Relaxed structures: Fm-3m NiSi2(111) on P42/mnm SnO2(100)

5 cells of NiSi2(111) on 4 of SnO2(100), with [1-21] along [001]; the film is strained by +0.0% and −2.6% in the plane and +1.1% along its normal. The learned potential PET-MAD placed the film on the substrate, for up to three pairs of terminations. DFT then relaxed up to 6 Å on each side of the interface, with the rest of the substrate held and the rest of the film rigid, and the same atoms of each slab alone.

The interface (20 Ni, 64 O, 40 Si and 32 Sn atoms), relaxed in r2SCAN+rVV10:
156
Lattice="-6.4097 0 0 -3.2048 -9.5039 0 0 0 44.8" pbc="T T F"
O -6.411 -7.779 6.94
O -3.206 -7.779 6.94
O -6.411 -3.027 6.94
O -3.206 -3.027 6.94
Sn -8.013 -7.183 7.974
Sn -4.808 -7.183 7.974
Sn -4.808 -2.431 7.974
Sn -1.603 -2.431 7.974
O -6.41 -6.079 8.834
O -3.205 -6.079 8.834
O -6.41 -1.327 8.834
O -3.205 -1.327 8.834
O -8.013 -8.531 9.491
O -4.809 -8.531 9.491
O -4.809 -3.779 9.491
O -1.604 -3.779 9.491
Sn -6.411 -9.499 10.376
Sn -3.206 -9.499 10.376
Sn -6.411 -4.747 10.376
Sn -3.206 -4.747 10.376
O -8.013 -5.681 11.284
O -4.809 -5.681 11.284
O -4.809 -0.93 11.284
O -1.604 -0.93 11.284
O -6.41 -8.053 11.835
O -3.205 -8.053 11.835
O -6.41 -3.301 11.835
O -3.205 -3.301 11.835
Sn -8.012 -7.128 12.748
Sn -4.807 -7.128 12.748
Sn -4.807 -2.376 12.748
Sn -1.602 -2.376 12.748
O -6.41 -6.204 13.672
O -3.205 -6.204 13.672
O -6.41 -1.452 13.672
O -3.205 -1.452 13.672
O -8.012 -8.58 14.2
O -4.807 -8.58 14.2
O -4.807 -3.828 14.2
O -1.602 -3.828 14.2
Sn -6.41 -4.752 15.124
Sn -3.205 -4.752 15.124
Sn -3.205 0 15.124
Sn 0 0 15.124
O -8.012 -5.676 16.048
O -4.807 -5.676 16.048
O -4.807 -0.923 16.048
O -1.602 -0.923 16.048
O -6.41 -8.052 16.576
O -3.205 -8.052 16.576
O -6.41 -3.3 16.576
O -3.205 -3.3 16.576
Sn -8.012 -7.128 17.5
Sn -4.807 -7.128 17.5
Sn -4.807 -2.376 17.5
Sn -1.602 -2.376 17.5
O -6.41 -6.204 18.424
O -3.205 -6.204 18.424
O -6.41 -1.452 18.424
O -3.205 -1.452 18.424
O -8.012 -8.58 18.953
O -4.807 -8.58 18.953
O -4.807 -3.828 18.953
O -1.602 -3.828 18.953
Sn -6.41 -4.752 19.876
Sn -3.205 -4.752 19.876
Sn -3.205 0 19.876
Sn 0 0 19.876
O -8.01 -5.674 20.772
O -4.809 -5.681 20.767
O -4.808 -0.93 20.813
O -1.597 -0.927 20.805
O -6.407 -8.054 21.326
O -3.208 -8.043 21.3
O -3.215 -3.3 21.347
O -6.394 -3.321 21.378
Sn -8.022 -7.11 22.218
Sn -4.798 -7.125 22.218
Sn -4.789 -2.368 22.302
Sn -1.605 -2.383 22.257
O -6.398 -6.186 23.098
O -3.216 -6.149 23.078
O -6.416 -1.491 23.226
O -3.164 -1.428 23.208
O -8.031 -8.708 23.531
O -4.761 -8.56 23.723
O -1.65 -3.881 23.692
O -4.788 -3.844 23.804
Sn -9.558 -9.484 24.608
Sn -6.436 -4.814 24.603
Sn -6.417 -9.422 24.664
Sn -3.178 -4.829 24.686
O -8.068 -6.375 25.164
O -4.774 -6.091 25.335
O -4.708 -1.355 25.442
O -1.536 -0.989 25.538
Si -7.688 -7.464 26.354
Si -4.498 -2.192 26.876
Si -4.5 -6.251 26.961
Si -7.407 -4.213 26.98
Si -1.217 -0.604 27.144
Ni -3.298 -4.247 27.44
Ni -3.252 -8.125 27.527
Ni -6.529 -6.195 27.922
Ni -6.483 -2.393 27.971
Ni -3.297 -0.524 27.98
Si -2.297 -6.171 28.393
Si -5.461 -8.101 28.451
Si -5.405 -4.301 28.475
Si -2.276 -2.442 28.451
Si -5.446 -0.442 28.529
Si -3.328 -8.074 29.909
Si -3.328 -4.268 29.899
Si -6.535 -6.178 30.118
Si -6.529 -2.359 30.154
Si -3.356 -0.442 30.16
Ni -2.318 -6.158 30.801
Ni -5.439 -8.068 30.879
Ni -5.437 -4.274 30.869
Ni -2.305 -2.392 30.854
Ni -5.509 -0.423 30.908
Si -7.635 -8.037 31.615
Si -7.63 -4.283 31.607
Si -1.238 -0.477 31.65
Si -4.42 -6.171 31.662
Si -4.438 -2.356 31.65
Si -5.498 -8.071 33.184
Si -2.294 -6.17 33.184
Si -5.498 -4.269 33.184
Si -2.293 -2.368 33.184
Si -5.498 -0.468 33.184
Ni -7.653 -8.07 33.96
Ni -4.448 -6.17 33.96
Ni -7.653 -4.269 33.96
Ni -4.448 -2.368 33.96
Ni -1.243 -0.467 33.96
Si -3.394 -8.069 34.779
Si -6.599 -6.169 34.779
Si -3.394 -4.268 34.779
Si -6.599 -2.367 34.779
Si -3.394 -0.466 34.779
Si -7.643 -8.072 36.326
Si -4.438 -6.171 36.326
Si -7.643 -4.27 36.326
Si -4.438 -2.37 36.326
Si -1.233 -0.469 36.326
Ni -3.389 -8.072 37.072
Ni -6.593 -6.171 37.072
Ni -3.389 -4.271 37.072
Ni -6.593 -2.37 37.072
Ni -3.389 -0.469 37.072
Si -5.541 -8.07 37.85
Si -2.336 -6.169 37.85
Si -5.541 -4.268 37.85
Si -2.336 -2.367 37.85
Si -5.541 -0.467 37.85

The strained slab of Fm-3m NiSi2(111) alone (20 Ni and 40 Si atoms), relaxed in r2SCAN+rVV10:
60
Lattice="-6.4097 0 0 -3.2048 -9.5039 0 0 0 24" pbc="T T F"
Si -7.549 -8.072 6.612
Si -4.344 -6.172 6.612
Si -7.549 -4.271 6.612
Si -4.344 -2.37 6.612
Si -1.139 -0.469 6.612
Ni -3.289 -8.073 7.345
Ni -6.494 -6.172 7.345
Ni -3.289 -4.271 7.345
Ni -6.494 -2.371 7.345
Ni -3.289 -0.47 7.345
Si -5.442 -8.073 8.073
Si -2.237 -6.172 8.073
Si -5.442 -4.271 8.073
Si -2.237 -2.37 8.073
Si -5.442 -0.469 8.073
Si -3.297 -8.069 9.627
Si -6.502 -6.168 9.627
Si -3.297 -4.268 9.627
Si -6.502 -2.367 9.627
Si -3.297 -0.466 9.627
Ni -5.447 -8.067 10.434
Ni -2.242 -6.167 10.434
Ni -5.447 -4.266 10.434
Ni -2.242 -2.365 10.434
Ni -5.447 -0.464 10.434
Si -7.599 -8.068 11.23
Si -4.395 -6.167 11.23
Si -7.6 -4.266 11.23
Si -4.395 -2.365 11.23
Si -1.19 -0.464 11.23
Si -5.457 -8.066 12.768
Si -2.252 -6.165 12.768
Si -5.457 -4.264 12.768
Si -2.252 -2.364 12.768
Si -5.457 -0.463 12.768
Ni -7.611 -8.066 13.544
Ni -4.407 -6.165 13.544
Ni -7.611 -4.264 13.544
Ni -4.407 -2.363 13.544
Ni -1.202 -0.462 13.544
Si -3.353 -8.065 14.363
Si -6.558 -6.164 14.363
Si -3.353 -4.263 14.363
Si -6.558 -2.362 14.363
Si -3.353 -0.461 14.363
Si -7.602 -8.067 15.91
Si -4.397 -6.166 15.91
Si -7.601 -4.266 15.91
Si -4.397 -2.365 15.91
Si -1.192 -0.464 15.91
Ni -3.348 -8.067 16.656
Ni -6.552 -6.167 16.656
Ni -3.348 -4.266 16.656
Ni -6.552 -2.365 16.656
Ni -3.348 -0.464 16.656
Si -5.5 -8.065 17.434
Si -2.295 -6.164 17.434
Si -5.5 -4.263 17.434
Si -2.295 -2.363 17.434
Si -5.5 -0.462 17.434
